Relaxed surfaces of GaLiS2 (I-42d)

Miller indices refer to the conventional cell with roughly a = 5.6 Å, c = 10.1 Å. A slab's termination, or an adsorbate's site, needn't be the most stable one. Unless it was free, the lattice is the bulk crystal's, which may come from another functional.

A (110) slab (6 Ga, 6 Li and 12 S atoms), relaxed in r2SCAN+rVV10:
24
Lattice="6.4517 0 0 -1.681 6.2288 0 0 0 24.0241" pbc="T T F"
S 0.193 2.38 6.817
Li 0.001 0.066 7.238
S 2.48 5.376 7.156
Ga 2.003 3.222 7.538
Li -0.774 3.054 8.914
S 3.42 2.278 8.997
Ga 3.272 0.001 9.064
S -0.552 5.467 9.19
S 2.664 5.505 10.949
S 0.167 2.264 11.065
Li 2.438 3.104 11.062
Ga -1.622 6.214 11.062
Ga -0.782 3.1 12.962
S -0.674 5.378 12.959
Li 1.597 6.219 12.962
S 3.504 2.391 13.075
S 0.289 2.352 14.834
Ga 2.431 3.116 14.96
S 2.579 5.393 15.027
Li -1.615 6.169 15.11
Ga 2.843 0.107 16.486
Li -0.839 3.18 16.786
S 3.321 2.261 16.868
S -0.648 5.494 17.207

A (101) slab (6 Ga, 6 Li and 12 S atoms), relaxed in r2SCAN+rVV10 with the first 8 atoms held:
24
Lattice="5.5479 0 0 -2.7739 5.8249 0 0 0 27.9879" pbc="T T F"
S 1.387 4.917 11.908
Ga 2.774 3.183 12.421
S 1.498 1.396 13.031
Ga 0 5.435 13.64
S -1.387 3.701 14.153
Li 0 1.862 14.86
S 4.05 0.075 15.47
Li 2.774 4.114 16.08
S 4.171 1.776 7.023
Ga 5.216 0.155 8.035
S 1.443 4.017 8
Ga 2.777 2.326 8.696
S 1.442 0.511 9.313
Li 0.014 4.416 9.934
S 4.026 2.702 10.588
Li 0.008 0.944 11.241
S 1.374 2.295 16.789
Ga 2.747 0.557 17.277
S -1.268 4.583 17.931
Ga 0.074 2.827 18.607
S 4.181 1.054 18.989
Li 2.483 4.826 19.496
S 1.049 3.282 20.539
Li 2.694 1.731 20.621

A (102) slab (12 Ga, 12 Li and 24 S atoms), relaxed in r2SCAN+rVV10:
48
Lattice="5.5479 0 0 0 15.1015 0 0 0 23.6188" pbc="T T F"
S 1.431 4.007 6.742
S 1.16 0.058 6.904
S 1.588 7.645 6.951
Li 2.556 1.924 7.162
S 1.347 11.28 7.202
Li 2.611 13.392 7.267
Ga 2.485 5.654 7.537
Ga 2.5 9.491 7.738
Li 0.111 3.682 8.733
Ga 0.126 15.099 8.816
Li 0.058 7.512 8.892
S 4.206 1.782 8.977
S 4.148 5.65 9.027
S 4.272 13.233 9.012
S 4.253 9.472 9.062
Ga 0.003 11.412 9.06
Ga 2.834 1.696 10.772
S 1.568 3.627 10.754
S 1.391 15.053 10.76
Ga 2.858 5.476 10.924
S 1.469 7.308 10.89
S 1.302 11.167 10.913
Li 2.791 13.098 10.919
Li 2.83 9.312 11.057
Li 0.056 3.451 12.562
S 4.076 1.595 12.705
S 4.243 5.455 12.729
Ga 0.084 7.287 12.695
Li 0.017 14.766 12.699
Ga 0.06 11.066 12.847
S 4.342 9.135 12.864
S 4.165 12.81 12.858
Ga 2.777 1.35 14.559
S 1.479 3.291 14.556
S 1.374 7.112 14.591
S 1.432 10.981 14.642
S 1.498 14.631 14.607
Li 2.832 5.251 14.727
Ga 2.9 12.764 14.803
Li 2.885 9.08 14.885
Ga 5.274 3.271 15.88
Ga 5.259 7.108 16.082
S 4.121 1.482 16.416
Li 5.385 14.472 16.352
Li 5.33 10.839 16.457
S 4.362 5.117 16.667
S 3.934 12.705 16.715
S 4.205 8.756 16.877

A (211) slab (10 Ga, 10 Li and 20 S atoms), relaxed in r2SCAN+rVV10 with the first 15 atoms held:
40
Lattice="6.4517 0 0 -0.7044 10.1334 0 0 0 25.8636" pbc="T T F"
S 2.745 5.675 10.852
Ga 4.066 1.353 11.25
S 1.905 1.983 11.599
Li 2.521 7.855 11.853
S 0.265 8.6 12.251
Li 1.681 4.224 12.456
S 5.876 5.03 12.709
Ga 0.84 0.594 13.058
S 5.131 1.284 13.264
Ga 5.747 7.096 13.661
S 3.586 7.726 14.011
Li 4.907 3.465 14.264
S 2.65 4.21 14.662
Li 3.362 9.968 14.867
S 1.809 0.64 15.12
S 2.652 7.274 7.427
Li 5.062 7.851 7.594
S 1.782 3.663 7.681
Li 4.025 3.336 7.844
S 0.023 9.905 8.301
Ga 1.928 8.977 8.613
Ga 1.739 5.556 8.766
S -0.439 6.309 9.174
Li 0.946 2.068 9.27
S 5.112 2.831 9.871
Li 5.679 8.57 10.149
S 3.419 9.432 10.24
Ga 4.898 4.985 10.657
Ga 2.554 6.319 15.488
S 0.394 7.068 15.657
Ga 1.685 2.709 16.105
S 5.971 3.411 16.511
Li 0.194 9.243 16.82
S 4.354 9.912 17.107
Li 5.756 5.776 17.347
Ga 4.567 1.909 17.384
S 3.441 6.385 17.571
S 2.678 2.655 18.124
Ga 2.824 8.476 18.077
S 1.03 8.992 18.994
